Relaxed structures from a DFT study of N on S's site in free-standing monolayer GeS (puckered)

They can include metastable forms and reference structures, such as a clean host or a free molecule. Learned potentials proposed many of the starting structures, and made any amorphous part.

A slab (Ge50NS49, charge +2, net moment 1 μB), relaxed in r2SCAN+rVV10:
100
Lattice="17.6653 0 0 0 23.0312 0 0 0 19" pbc="T T F"
Ge 0.001 4.561 8.045
Ge 14.115 4.549 8.118
Ge 3.553 4.551 8.122
Ge 3.549 9.142 8.132
Ge 14.118 9.143 8.13
Ge 0.001 9.152 8.118
Ge 3.601 0.117 8.232
Ge 14.065 0.116 8.223
Ge 7.067 4.509 8.181
Ge 10.6 4.508 8.179
Ge 7.075 9.118 8.151
Ge 10.592 9.118 8.15
Ge 0.001 13.737 8.165
Ge 3.538 13.744 8.165
Ge 14.129 13.744 8.163
Ge 7.067 13.76 8.166
Ge 10.6 13.76 8.165
Ge 0.001 18.316 8.197
Ge 3.502 18.359 8.189
Ge 7.056 18.431 8.212
Ge 10.61 18.43 8.21
Ge 14.165 18.358 8.186
Ge 7.075 23.027 8.227
Ge 10.589 23.026 8.223
S 1.775 2.953 8.393
S 15.894 2.951 8.391
S 1.775 7.549 8.433
S 15.892 7.55 8.431
S 5.289 2.914 8.511
S 8.834 2.917 8.534
S 12.378 2.913 8.508
S 5.308 7.532 8.477
S 8.834 7.515 8.491
S 12.359 7.533 8.474
S 1.775 12.144 8.478
S 15.893 12.144 8.477
S 5.314 12.157 8.492
S 8.833 12.174 8.5
S 12.353 12.157 8.491
S 1.764 16.739 8.516
S 15.903 16.739 8.515
S 5.289 16.818 8.527
S 8.833 16.846 8.537
S 12.378 16.818 8.525
S 5.273 21.438 8.524
S 12.393 21.437 8.516
S 1.734 21.501 8.54
S 15.934 21.502 8.531
S 8.833 21.419 8.554
Ge 0.002 22.761 9.001
N 0.001 1.071 10.126
S 0.001 5.234 10.359
S 3.521 5.23 10.431
S 14.146 5.229 10.427
S 0.001 9.828 10.434
S 3.54 9.832 10.444
S 14.127 9.832 10.443
S 3.462 0.674 10.521
S 7.041 0.675 10.539
S 10.627 0.674 10.535
S 14.205 0.671 10.513
S 7.059 5.225 10.477
S 10.609 5.225 10.475
S 7.074 9.836 10.456
S 10.594 9.836 10.455
S 0 14.418 10.488
S 3.543 14.438 10.48
S 14.124 14.438 10.479
S 7.068 14.489 10.471
S 10.599 14.49 10.47
S 0 19.045 10.538
S 3.513 19.105 10.511
S 7.046 19.14 10.519
S 10.622 19.142 10.516
S 14.154 19.108 10.506
Ge 1.556 2.206 10.673
Ge 16.111 2.203 10.669
Ge 1.754 6.837 10.734
Ge 15.912 6.836 10.732
Ge 5.255 2.294 10.839
Ge 12.414 2.292 10.835
Ge 5.282 6.829 10.783
Ge 8.835 6.818 10.798
Ge 12.386 6.828 10.78
Ge 1.766 11.423 10.782
Ge 5.301 11.425 10.793
Ge 8.834 11.428 10.798
Ge 12.366 11.425 10.792
Ge 15.9 11.423 10.781
Ge 1.765 16.009 10.828
Ge 15.901 16.009 10.827
Ge 5.287 16.053 10.83
Ge 8.834 16.078 10.828
Ge 12.38 16.054 10.827
Ge 5.287 20.748 10.83
Ge 12.38 20.751 10.823
Ge 8.835 2.262 10.855
Ge 15.904 20.597 10.95
Ge 8.834 20.724 10.858
Ge 1.763 20.595 10.955

A slab (Ge50NS49, charge +1), relaxed in r2SCAN+rVV10:
100
Lattice="17.6653 0 0 0 23.0312 0 0 0 19" pbc="T T F"
Ge 3.554 4.544 8.143
Ge 14.114 4.543 8.143
Ge 0.001 4.551 8.079
Ge 0.001 9.138 8.121
Ge 3.551 9.133 8.132
Ge 7.077 9.116 8.147
Ge 10.59 9.116 8.147
Ge 14.116 9.133 8.132
Ge 0.001 13.725 8.131
Ge 3.541 13.735 8.129
Ge 14.125 13.736 8.129
Ge 7.069 13.761 8.128
Ge 10.598 13.761 8.128
Ge 7.078 0.01 8.232
Ge 10.588 0.01 8.232
Ge 3.606 0.126 8.247
Ge 14.06 0.125 8.245
Ge 7.068 4.513 8.197
Ge 10.6 4.513 8.197
Ge 0.001 18.322 8.166
Ge 3.504 18.367 8.155
Ge 7.058 18.446 8.174
Ge 10.608 18.446 8.175
Ge 14.163 18.367 8.156
S 1.773 2.943 8.423
S 15.894 2.942 8.423
S 1.775 7.533 8.431
S 15.892 7.533 8.431
S 1.773 12.132 8.436
S 5.313 12.145 8.444
S 12.354 12.146 8.444
S 15.893 12.132 8.436
S 5.288 2.903 8.516
S 8.834 2.908 8.527
S 12.379 2.902 8.516
S 5.307 7.517 8.463
S 8.834 7.498 8.471
S 12.36 7.517 8.463
S 8.833 12.163 8.45
S 1.762 16.742 8.458
S 15.904 16.742 8.458
S 5.285 16.82 8.46
S 8.833 16.845 8.465
S 12.381 16.82 8.46
S 5.271 21.44 8.501
S 8.833 21.418 8.525
S 12.395 21.439 8.5
S 1.729 21.51 8.523
S 15.937 21.509 8.521
Ge 0 22.772 9.001
N 0.001 1.065 10.149
S 0.001 5.23 10.383
S 3.521 5.224 10.445
S 14.146 5.223 10.444
S 0.001 9.828 10.427
S 3.54 9.831 10.436
S 7.074 9.834 10.446
S 10.593 9.834 10.446
S 14.127 9.831 10.436
S 0.001 14.42 10.448
S 3.541 14.44 10.439
S 14.125 14.441 10.44
S 7.067 14.493 10.431
S 10.6 14.494 10.431
S 3.463 0.659 10.537
S 7.042 0.659 10.547
S 10.625 0.659 10.547
S 14.205 0.658 10.535
S 7.059 5.218 10.49
S 10.609 5.217 10.489
S 0.001 19.033 10.51
S 3.51 19.095 10.481
S 7.045 19.123 10.489
S 10.622 19.124 10.489
S 14.156 19.096 10.481
Ge 1.558 2.193 10.695
Ge 16.11 2.193 10.695
Ge 1.757 6.839 10.732
Ge 15.909 6.838 10.732
Ge 1.769 11.43 10.744
Ge 15.898 11.43 10.745
Ge 5.263 2.288 10.839
Ge 8.834 2.264 10.846
Ge 12.405 2.287 10.839
Ge 5.287 6.836 10.77
Ge 8.834 6.829 10.781
Ge 12.381 6.835 10.77
Ge 5.306 11.437 10.751
Ge 8.833 11.445 10.756
Ge 12.361 11.437 10.751
Ge 1.768 16.012 10.768
Ge 15.899 16.012 10.768
Ge 5.29 16.064 10.762
Ge 8.833 16.098 10.759
Ge 12.377 16.065 10.762
Ge 5.293 20.739 10.799
Ge 8.833 20.718 10.822
Ge 12.373 20.74 10.799
Ge 1.765 20.583 10.921
Ge 15.902 20.583 10.92

A slab (Ge50NS49, charge +1, net moment 2 μB), relaxed in r2SCAN+rVV10:
100
Lattice="17.6653 0 0 0 23.0312 0 0 0 19" pbc="T T F"
Ge 0.001 4.558 8.124
Ge 3.554 23.012 8.143
Ge 14.113 23.012 8.144
Ge 7.058 4.541 8.222
Ge 10.609 4.541 8.222
Ge 3.529 4.566 8.186
Ge 14.138 4.566 8.187
Ge 7.071 9.141 8.245
Ge 10.596 9.141 8.245
Ge 0.001 9.166 8.227
Ge 3.541 9.16 8.235
Ge 14.126 9.16 8.235
Ge 0.001 13.773 8.249
Ge 3.536 13.775 8.248
Ge 7.065 13.781 8.249
Ge 10.602 13.781 8.249
Ge 14.131 13.775 8.248
Ge 0.001 18.363 8.221
Ge 3.511 18.383 8.226
Ge 7.064 18.398 8.233
Ge 10.603 18.399 8.234
Ge 14.156 18.383 8.227
Ge 7.064 22.983 8.166
Ge 10.603 22.983 8.166
S 1.77 2.969 8.441
S 15.897 2.969 8.441
Ge 0.001 0.004 8.548
S 5.284 2.946 8.504
S 8.834 2.947 8.52
S 12.384 2.946 8.504
S 1.771 7.568 8.54
S 15.896 7.568 8.541
S 5.298 21.37 8.464
S 8.833 21.39 8.504
S 12.369 21.37 8.464
S 1.723 21.452 8.501
S 15.944 21.452 8.501
S 8.833 7.539 8.574
S 5.303 7.553 8.565
S 12.364 7.553 8.566
S 1.771 12.174 8.561
S 5.307 12.177 8.566
S 8.833 12.187 8.569
S 12.36 12.177 8.567
S 15.896 12.174 8.561
S 1.766 16.769 8.563
S 5.289 16.81 8.57
S 8.833 16.804 8.573
S 12.378 16.81 8.571
S 15.901 16.769 8.564
N 0.001 0.951 10.125
S 3.475 0.606 10.429
S 14.192 0.606 10.429
S 0.001 5.22 10.45
S 7.039 0.65 10.471
S 10.628 0.65 10.471
S 3.521 5.221 10.504
S 7.059 5.217 10.528
S 10.608 5.217 10.528
S 14.146 5.221 10.505
S 0.001 9.862 10.536
S 3.537 9.862 10.542
S 7.071 9.863 10.545
S 10.596 9.862 10.546
S 14.13 9.862 10.542
S 7.064 14.5 10.549
S 10.602 14.5 10.549
S 0.001 19.11 10.515
S 3.509 19.148 10.516
S 7.057 19.135 10.522
S 10.61 19.135 10.523
S 14.157 19.148 10.517
S 0.001 14.47 10.556
S 3.537 14.478 10.552
S 14.13 14.478 10.553
Ge 1.503 2.059 10.7
Ge 16.165 2.059 10.7
Ge 5.222 2.228 10.801
Ge 8.833 2.225 10.815
Ge 12.445 2.228 10.801
Ge 1.751 6.815 10.831
Ge 15.916 6.815 10.832
Ge 1.745 20.729 10.834
Ge 8.833 20.729 10.817
Ge 15.922 20.729 10.834
Ge 5.289 20.754 10.785
Ge 12.378 20.754 10.786
Ge 5.282 6.814 10.859
Ge 8.833 6.806 10.867
Ge 12.385 6.813 10.86
Ge 1.767 11.46 10.861
Ge 5.3 11.459 10.864
Ge 8.833 11.46 10.865
Ge 12.366 11.458 10.865
Ge 15.9 11.46 10.861
Ge 1.765 16.075 10.871
Ge 5.291 16.09 10.875
Ge 8.833 16.096 10.874
Ge 12.376 16.09 10.876
Ge 15.902 16.075 10.872

A slab (Ge50NS49, net moment 1 μB), relaxed in r2SCAN+rVV10:
100
Lattice="17.6653 0 0 0 23.0312 0 0 0 19" pbc="T T F"
Ge 0.005 4.529 8.135
Ge 3.537 4.544 8.198
Ge 7.061 4.526 8.233
Ge 10.607 4.527 8.231
Ge 14.133 4.548 8.192
Ge 0 9.153 8.237
Ge 3.541 9.152 8.244
Ge 14.127 9.151 8.245
Ge -0.001 18.373 8.232
Ge 3.512 18.391 8.237
Ge 7.066 18.404 8.243
Ge 10.6 18.403 8.241
Ge 14.152 18.39 8.236
Ge 3.559 23.007 8.194
Ge 7.067 22.984 8.217
Ge 10.596 22.985 8.213
Ge 14.107 23.009 8.191
Ge 7.073 9.144 8.257
Ge 10.597 9.143 8.258
Ge 0.001 13.761 8.251
Ge 3.536 13.764 8.251
Ge 7.065 13.777 8.257
Ge 10.601 13.778 8.258
Ge 14.13 13.765 8.252
Ge 17.661 -0.001 8.55
S 1.775 2.947 8.47
S 5.288 2.919 8.514
S 8.835 2.923 8.527
S 12.381 2.921 8.509
S 15.894 2.948 8.458
S 5.304 7.543 8.55
S 15.896 7.549 8.533
S 1.771 7.55 8.531
S 1.762 16.772 8.55
S 8.833 16.791 8.548
S 15.902 16.77 8.548
S 1.722 21.446 8.522
S 5.3 21.359 8.489
S 8.832 21.378 8.529
S 12.366 21.363 8.488
S 15.939 21.445 8.531
S 8.834 7.53 8.556
S 12.364 7.541 8.551
S 1.769 12.158 8.554
S 5.305 12.163 8.561
S 8.833 12.175 8.567
S 12.361 12.164 8.562
S 15.897 12.158 8.554
S 5.284 16.805 8.55
S 12.381 16.803 8.551
N -0.001 0.942 10.135
S 3.481 0.595 10.477
S 7.041 0.641 10.52
S 10.625 0.638 10.516
S 14.187 0.595 10.473
S 0.002 5.205 10.451
S 3.524 5.213 10.51
S 7.06 5.21 10.537
S 10.609 5.208 10.536
S 14.147 5.206 10.507
S 0.001 9.844 10.541
S 3.535 9.845 10.547
S 14.132 9.845 10.548
S 3.533 14.475 10.55
S -0.001 19.098 10.532
S 3.504 19.133 10.534
S 7.057 19.101 10.539
S 10.609 19.101 10.538
S 14.158 19.129 10.534
S 7.071 9.848 10.557
S 10.597 9.848 10.558
S 0 14.466 10.553
S 7.061 14.497 10.553
S 10.604 14.496 10.554
S 14.133 14.474 10.551
Ge 1.498 2.041 10.723
Ge 16.163 2.05 10.71
Ge 5.23 2.233 10.814
Ge 8.835 2.231 10.828
Ge 12.437 2.231 10.808
Ge 1.752 6.806 10.82
Ge 5.287 6.816 10.844
Ge 12.385 6.81 10.844
Ge 15.914 6.802 10.821
Ge 8.833 16.105 10.849
Ge 1.744 20.718 10.844
Ge 5.297 20.733 10.806
Ge 8.833 20.705 10.836
Ge 12.368 20.732 10.803
Ge 8.835 6.811 10.851
Ge 1.767 11.448 10.853
Ge 15.9 11.449 10.853
Ge 5.3 11.451 10.86
Ge 8.834 11.457 10.865
Ge 12.367 11.452 10.86
Ge 1.764 16.074 10.852
Ge 5.289 16.096 10.851
Ge 12.376 16.095 10.852
Ge 15.901 16.074 10.851
Ge 15.918 20.715 10.853

A slab (Ge50NS49, net moment 1 μB), relaxed in r2SCAN+rVV10:
100
Lattice="17.6653 0 0 0 23.0312 0 0 0 19" pbc="T T F"
S 1.652 21.908 7.769
Ge 3.619 0.166 7.977
Ge 0.013 4.512 8.155
Ge 14.206 4.454 8.242
Ge 3.551 4.56 8.194
Ge 0.002 9.163 8.249
Ge 3.557 9.153 8.241
Ge 3.397 18.457 8.245
Ge 7.113 22.978 8.184
Ge 7.111 4.527 8.268
Ge 10.685 4.46 8.277
Ge 7.101 9.125 8.258
Ge 10.618 9.119 8.275
Ge 14.131 9.15 8.271
Ge 3.53 13.774 8.287
Ge 7.044 13.8 8.272
Ge 10.577 13.804 8.298
Ge 14.113 13.784 8.319
Ge 17.654 13.78 8.324
Ge 10.579 18.441 8.345
Ge 7.012 18.498 8.305
Ge 10.687 22.977 8.334
S 1.801 2.958 8.437
Ge 14.121 18.393 8.425
S 5.297 21.401 8.395
S 5.322 2.945 8.531
S 15.965 2.865 8.489
S 5.325 7.537 8.546
S 1.781 7.562 8.523
S 15.904 7.558 8.548
Ge 17.626 18.391 8.502
Ge 14.291 22.966 8.454
S 12.451 2.834 8.602
S 8.878 2.895 8.566
S 8.86 7.504 8.575
S 12.386 7.524 8.582
S 1.762 12.173 8.583
S 5.3 12.172 8.571
S 8.81 12.2 8.586
S 12.34 12.187 8.595
S 15.887 12.178 8.604
S 1.723 16.785 8.649
S 5.2 16.921 8.615
S 8.783 16.859 8.614
S 8.882 21.381 8.585
S 12.345 16.807 8.655
S 15.88 16.77 8.703
S 12.463 21.361 8.688
S 16.07 21.314 8.954
Ge 0.397 22.333 9.529
S 3.449 0.55 10.326
N 0.134 0.912 10.299
S 7.046 0.623 10.498
S 0.031 5.222 10.48
S 3.544 5.23 10.509
S 14.191 5.184 10.544
S 3.341 19.37 10.497
S 10.655 0.638 10.632
S 7.087 5.206 10.568
S 10.647 5.177 10.568
S 0.006 9.845 10.562
S 3.545 9.839 10.55
S 7.077 9.835 10.556
S 10.592 9.849 10.569
S 14.126 9.852 10.576
S 0.001 14.446 10.647
S 14.093 14.441 10.633
S 3.536 14.46 10.594
S 7.015 14.541 10.567
S 10.545 14.499 10.601
S 6.957 19.206 10.586
S 14.279 0.602 10.705
Ge 1.618 2.091 10.74
S 10.55 19.115 10.65
Ge 5.217 20.931 10.727
Ge 16.297 2.042 10.78
Ge 5.208 2.177 10.797
Ge 1.774 6.824 10.82
Ge 5.305 6.822 10.845
Ge 15.943 6.804 10.841
S 14.056 19.007 10.76
Ge 8.834 2.224 10.865
Ge 12.48 2.239 10.923
Ge 8.873 6.792 10.871
Ge 12.425 6.78 10.873
Ge 1.776 11.437 10.878
Ge 5.309 11.439 10.866
Ge 15.9 11.441 10.896
Ge 8.826 11.451 10.878
Ge 12.355 11.452 10.889
Ge 1.774 16.043 10.94
Ge 5.247 16.126 10.897
Ge 8.788 16.134 10.896
Ge 12.328 16.066 10.946
S 17.605 18.916 10.895
Ge 8.782 20.755 10.899
Ge 15.869 16.009 10.99
Ge 12.324 20.705 10.986
Ge 15.802 20.517 11.223
Ge 1.513 20.601 11.231

A slab (Ge50NS49, charge +1), relaxed in HSE06:
100
Lattice="17.7165 0 0 0 23.2662 0 0 0 19" pbc="T T F"
Ge 0 4.606 8.046
Ge 3.567 4.591 8.116
Ge 14.149 4.592 8.115
Ge 0 9.229 8.091
Ge 3.562 9.223 8.103
Ge 7.097 9.203 8.119
Ge 10.619 9.204 8.119
Ge 14.154 9.224 8.102
Ge 0 13.862 8.131
Ge 3.552 13.873 8.13
Ge 7.09 13.898 8.131
Ge 10.627 13.898 8.13
Ge 14.165 13.873 8.13
Ge 7.099 0.027 8.248
Ge 10.619 0.026 8.248
Ge 7.087 4.543 8.17
Ge 10.629 4.543 8.17
Ge 0.001 18.496 8.184
Ge 3.515 18.543 8.172
Ge 14.203 18.544 8.172
Ge 7.077 18.643 8.201
Ge 10.64 18.643 8.2
Ge 14.102 0.15 8.263
Ge 3.616 0.151 8.265
S 1.779 3 8.386
S 15.937 3 8.384
S 1.78 7.624 8.396
S 5.323 7.606 8.431
S 8.858 7.585 8.441
S 12.394 7.606 8.43
S 15.937 7.625 8.395
S 1.779 12.269 8.431
S 5.328 12.284 8.441
S 8.858 12.301 8.449
S 12.388 12.285 8.441
S 15.938 12.269 8.43
S 5.299 2.938 8.5
S 8.858 2.939 8.516
S 12.418 2.938 8.5
S 1.768 16.921 8.482
S 15.949 16.921 8.482
S 5.306 17.009 8.488
S 8.859 17.048 8.497
S 12.412 17.01 8.488
S 5.282 21.694 8.522
S 8.859 21.669 8.544
S 12.436 21.693 8.521
S 1.729 21.755 8.563
S 15.989 21.755 8.561
Ge 0.001 22.98 9.079
N 0.001 1.106 10.118
S 0 5.305 10.346
S 3.532 5.298 10.409
S 14.184 5.299 10.408
S 0 9.93 10.395
S 3.55 9.933 10.405
S 7.094 9.936 10.415
S 10.623 9.936 10.414
S 14.167 9.934 10.404
S 0 14.565 10.447
S 3.553 14.59 10.439
S 7.089 14.647 10.43
S 10.628 14.647 10.429
S 14.164 14.59 10.438
S 3.466 0.713 10.542
S 14.251 0.712 10.54
S 7.077 5.282 10.451
S 10.64 5.283 10.451
S 0 19.225 10.526
S 3.529 19.302 10.49
S 14.189 19.302 10.49
S 7.064 19.357 10.504
S 10.653 19.357 10.504
S 7.06 0.7 10.554
S 10.658 0.7 10.553
Ge 1.551 2.255 10.662
Ge 16.166 2.254 10.661
Ge 1.761 6.912 10.692
Ge 5.303 6.905 10.733
Ge 8.858 6.892 10.743
Ge 12.413 6.906 10.732
Ge 15.955 6.913 10.692
Ge 1.774 11.527 10.726
Ge 5.321 11.535 10.736
Ge 8.858 11.542 10.741
Ge 12.396 11.535 10.735
Ge 15.943 11.528 10.726
Ge 5.277 2.337 10.826
Ge 8.859 2.305 10.837
Ge 12.441 2.336 10.825
Ge 1.772 16.153 10.782
Ge 5.306 16.211 10.778
Ge 8.859 16.248 10.776
Ge 12.411 16.211 10.777
Ge 15.945 16.153 10.782
Ge 5.305 20.968 10.81
Ge 8.859 20.953 10.834
Ge 12.412 20.968 10.81
Ge 1.774 20.763 10.954
Ge 15.944 20.763 10.953

A slab (Ge50NS49, charge -1), relaxed in r2SCAN+rVV10:
100
Lattice="17.6653 0 0 0 23.0312 0 0 0 19" pbc="T T F"
Ge 0.001 4.577 8.067
Ge 3.523 4.576 8.127
Ge 14.144 4.576 8.129
Ge 3.514 22.869 8.061
Ge 7.056 22.923 8.135
Ge 10.612 22.922 8.137
Ge 14.152 22.868 8.065
Ge 17.663 0.129 8.228
Ge 7.054 4.534 8.169
Ge 10.615 4.534 8.17
S 1.775 3.001 8.33
S 15.894 3 8.328
Ge 0 9.202 8.278
Ge 3.54 9.2 8.292
Ge 7.07 9.186 8.312
Ge 10.597 9.185 8.311
Ge 14.127 9.198 8.292
Ge 0 13.799 8.338
Ge 3.538 13.795 8.343
Ge 14.128 13.796 8.344
Ge 0 18.383 8.25
Ge 3.524 18.39 8.278
Ge 7.074 18.358 8.277
Ge 10.593 18.359 8.279
Ge 14.142 18.392 8.283
S 5.279 2.937 8.405
S 8.834 2.931 8.435
S 12.389 2.936 8.408
Ge 7.066 13.794 8.355
Ge 10.601 13.795 8.356
S 5.322 21.285 8.432
S 12.344 21.283 8.437
S 1.771 7.599 8.534
S 15.896 7.599 8.535
S 1.725 21.35 8.455
S 8.833 21.337 8.483
S 15.942 21.348 8.46
S 5.303 7.586 8.566
S 8.833 7.57 8.572
S 12.365 7.584 8.566
S 1.768 12.19 8.635
S 5.302 12.183 8.647
S 12.364 12.184 8.647
S 15.898 12.191 8.635
S 8.833 16.741 8.613
S 1.77 16.768 8.594
S 5.293 16.775 8.61
S 12.373 16.776 8.613
S 15.896 16.769 8.596
S 8.833 12.188 8.652
N 0.002 0.874 9.975
S 3.472 0.563 10.314
S 14.196 0.565 10.316
S 7.034 0.632 10.414
S 10.634 0.633 10.416
S 0.001 5.21 10.422
S 3.519 5.204 10.464
S 7.056 5.19 10.484
S 10.612 5.191 10.485
S 14.148 5.203 10.466
S 0.001 19.111 10.519
Ge 1.447 1.968 10.592
Ge 16.224 1.969 10.592
S 0 9.858 10.596
S 3.531 9.856 10.608
S 7.069 9.854 10.622
S 10.599 9.853 10.621
S 14.135 9.856 10.608
S 0 14.503 10.631
S 3.531 14.499 10.636
S 7.061 14.494 10.65
S 14.135 14.499 10.637
S 3.52 19.129 10.554
S 7.068 19.097 10.552
S 10.597 19.098 10.555
S 14.147 19.131 10.559
Ge 5.187 2.197 10.687
Ge 8.833 2.212 10.723
Ge 12.481 2.199 10.691
S 10.605 14.494 10.65
Ge 1.748 6.789 10.809
Ge 5.279 6.784 10.836
Ge 8.834 6.774 10.838
Ge 12.389 6.783 10.837
Ge 15.919 6.789 10.81
Ge 5.296 20.737 10.762
Ge 8.832 20.714 10.802
Ge 12.369 20.738 10.767
Ge 1.744 20.771 10.753
Ge 15.924 20.771 10.759
Ge 1.764 11.459 10.923
Ge 5.297 11.456 10.934
Ge 8.834 11.458 10.939
Ge 12.369 11.456 10.934
Ge 15.902 11.459 10.923
Ge 1.765 16.124 10.898
Ge 5.294 16.116 10.913
Ge 8.833 16.107 10.919
Ge 12.372 16.116 10.916
Ge 15.902 16.124 10.9

A slab (Ge50NS49, charge -1), relaxed in r2SCAN+rVV10:
100
Lattice="17.6653 0 0 0 23.0312 0 0 0 19" pbc="T T F"
S 1.547 22.119 7.59
Ge 3.561 0.156 7.859
Ge 0.009 4.508 8.099
Ge 3.544 4.576 8.136
Ge 7.079 22.901 8.112
Ge 14.222 4.443 8.183
Ge 7.101 4.528 8.216
Ge 10.687 4.456 8.218
S 1.808 2.98 8.348
Ge 0.001 9.2 8.269
Ge 3.551 9.192 8.263
Ge 7.096 9.162 8.275
Ge 10.616 9.153 8.285
Ge 14.134 9.183 8.284
Ge 7.037 13.83 8.33
Ge 3.366 18.466 8.252
Ge 7.002 18.482 8.328
S 5.29 21.333 8.349
Ge 10.685 22.917 8.279
S 15.97 2.865 8.434
Ge 3.523 13.816 8.359
Ge 10.576 13.83 8.356
Ge 14.117 13.816 8.378
Ge 17.652 13.829 8.404
Ge 10.574 18.41 8.365
Ge 14.337 22.875 8.397
S 12.452 2.833 8.524
S 8.873 2.899 8.49
S 5.313 2.958 8.46
S 1.777 7.599 8.516
S 5.32 7.575 8.536
S 15.904 7.591 8.536
Ge 14.119 18.399 8.468
S 8.857 7.537 8.558
S 12.386 7.555 8.562
S 1.755 12.208 8.641
S 5.294 12.199 8.617
S 8.806 12.223 8.625
S 12.342 12.21 8.632
S 8.782 16.828 8.643
S 5.19 16.915 8.641
Ge 17.649 18.446 8.631
S 8.875 21.335 8.554
S 15.889 12.209 8.657
S 1.714 16.779 8.749
S 12.345 16.789 8.695
S 12.454 21.309 8.657
S 15.89 16.802 8.768
S 16.088 21.261 8.933
Ge 0.511 22.215 9.579
S 3.434 0.523 10.232
N 0.146 0.869 10.258
S 7.032 0.611 10.41
S 0.031 5.219 10.439
S 3.541 5.234 10.467
S 7.084 5.205 10.519
S 10.646 5.171 10.511
S 14.19 5.179 10.491
S 3.321 19.393 10.465
S 10.647 0.629 10.556
S 14.275 0.577 10.625
S 7.075 9.843 10.578
S 0.002 9.855 10.589
S 3.542 9.852 10.577
S 10.591 9.857 10.584
S 14.123 9.858 10.595
S 7.007 14.556 10.62
S 6.956 19.186 10.598
Ge 1.601 2.049 10.674
Ge 16.338 1.983 10.745
Ge 5.178 2.143 10.715
S 3.543 14.47 10.661
S 10.543 14.496 10.657
S 14.092 14.456 10.687
S 17.659 14.469 10.725
S 10.538 19.105 10.658
Ge 5.178 20.917 10.68
Ge 8.817 2.201 10.781
Ge 12.496 2.21 10.838
Ge 1.768 6.813 10.801
Ge 5.299 6.812 10.821
Ge 8.873 6.779 10.838
Ge 12.427 6.764 10.837
Ge 15.944 6.786 10.815
S 14.039 19.012 10.789
Ge 1.771 11.448 10.919
Ge 15.896 11.447 10.933
Ge 5.307 11.45 10.899
Ge 8.824 11.458 10.904
Ge 12.355 11.459 10.913
Ge 8.787 16.146 10.926
Ge 5.24 16.163 10.924
Ge 8.765 20.743 10.874
Ge 15.863 16.046 11.047
Ge 1.78 16.07 11.024
Ge 12.323 16.078 10.984
S 17.593 18.926 10.996
Ge 12.314 20.706 10.965
Ge 15.808 20.543 11.201
Ge 1.525 20.667 11.41

A slab (Ge50NS49, charge -2, net moment 1 μB), relaxed in r2SCAN+rVV10:
100
Lattice="17.6653 0 0 0 23.0312 0 0 0 19" pbc="T T F"
S 15.765 3.214 8.041
Ge 0.117 4.529 8.123
Ge 10.468 4.668 8.118
Ge 14.005 4.825 8.05
Ge 3.633 22.588 8.133
Ge 10.601 22.926 8.144
Ge 14.065 22.909 8.087
Ge 6.921 4.543 8.191
Ge 7.173 18.113 8.216
Ge 7.096 22.832 8.217
S 12.284 3.124 8.309
Ge 3.36 4.332 8.276
Ge 0.031 9.201 8.294
Ge 3.504 9.228 8.319
Ge 14.151 9.215 8.282
Ge 6.98 9.265 8.324
Ge 10.559 9.279 8.332
Ge 10.647 13.683 8.349
Ge 10.648 18.218 8.3
S 8.754 3.004 8.42
Ge 14.165 13.741 8.369
Ge 0.006 13.844 8.361
Ge 7.103 13.889 8.416
Ge 3.511 13.953 8.383
Ge 14.117 18.343 8.352
Ge 17.57 18.58 8.389
Ge 3.51 18.656 8.369
S 2.053 20.84 8.356
S 5.243 2.857 8.504
S 12.338 7.646 8.533
S 15.92 7.587 8.511
S 5.475 16.519 8.478
S 8.905 21.302 8.508
S 12.332 21.32 8.494
S 1.773 7.591 8.574
S 5.246 7.61 8.587
S 8.761 7.672 8.557
S 8.869 12.109 8.616
S 12.434 12.085 8.641
S 15.947 12.169 8.646
S 5.261 12.322 8.645
S 8.981 16.567 8.639
S 12.424 16.667 8.646
S 1.693 17.006 8.58
S 5.486 21.136 8.556
S 15.818 21.409 8.623
S 1.628 2.755 8.674
S 1.776 12.267 8.666
S 15.89 16.808 8.67
Ge 17.353 0.234 8.817
Ge 16.06 2.123 10.126
S 14.081 0.829 10.28
N 0.674 22.85 10.331
S 10.623 0.744 10.388
S 10.534 5.31 10.439
S 14.105 5.258 10.406
S 3.69 0.378 10.452
S 7.129 0.608 10.484
S 3.477 5.176 10.543
S 7 5.245 10.491
S 17.615 5.196 10.45
S 7.242 18.895 10.511
Ge 12.342 2.418 10.607
S 10.602 9.833 10.647
S 14.18 9.808 10.603
S 0.024 9.854 10.606
S 3.521 9.923 10.614
S 7.011 9.945 10.623
S 0.024 14.575 10.627
S 3.499 14.693 10.65
S 10.656 19.02 10.569
S 14.076 19.075 10.63
Ge 8.817 2.275 10.715
S 10.695 14.32 10.657
S 7.153 14.367 10.716
S 14.186 14.416 10.665
S 3.776 18.736 10.676
S 17.587 19.307 10.658
Ge 1.648 21.21 10.688
Ge 5.265 2.094 10.784
Ge 1.715 6.766 10.841
Ge 5.213 6.804 10.849
Ge 15.9 6.818 10.784
Ge 8.75 6.874 10.813
Ge 12.345 6.866 10.794
Ge 5.344 16.294 10.793
Ge 8.87 20.577 10.808
Ge 12.341 20.685 10.818
Ge 12.403 11.407 10.932
Ge 15.925 11.438 10.925
Ge 1.754 11.508 10.928
Ge 8.834 11.515 10.905
Ge 5.262 11.576 10.916
Ge 12.397 15.978 10.944
Ge 15.895 16.111 10.939
Ge 1.739 16.316 10.866
Ge 5.4 20.402 10.895
Ge 15.772 20.766 10.924
Ge 1.544 1.389 10.955
Ge 8.911 15.929 10.959
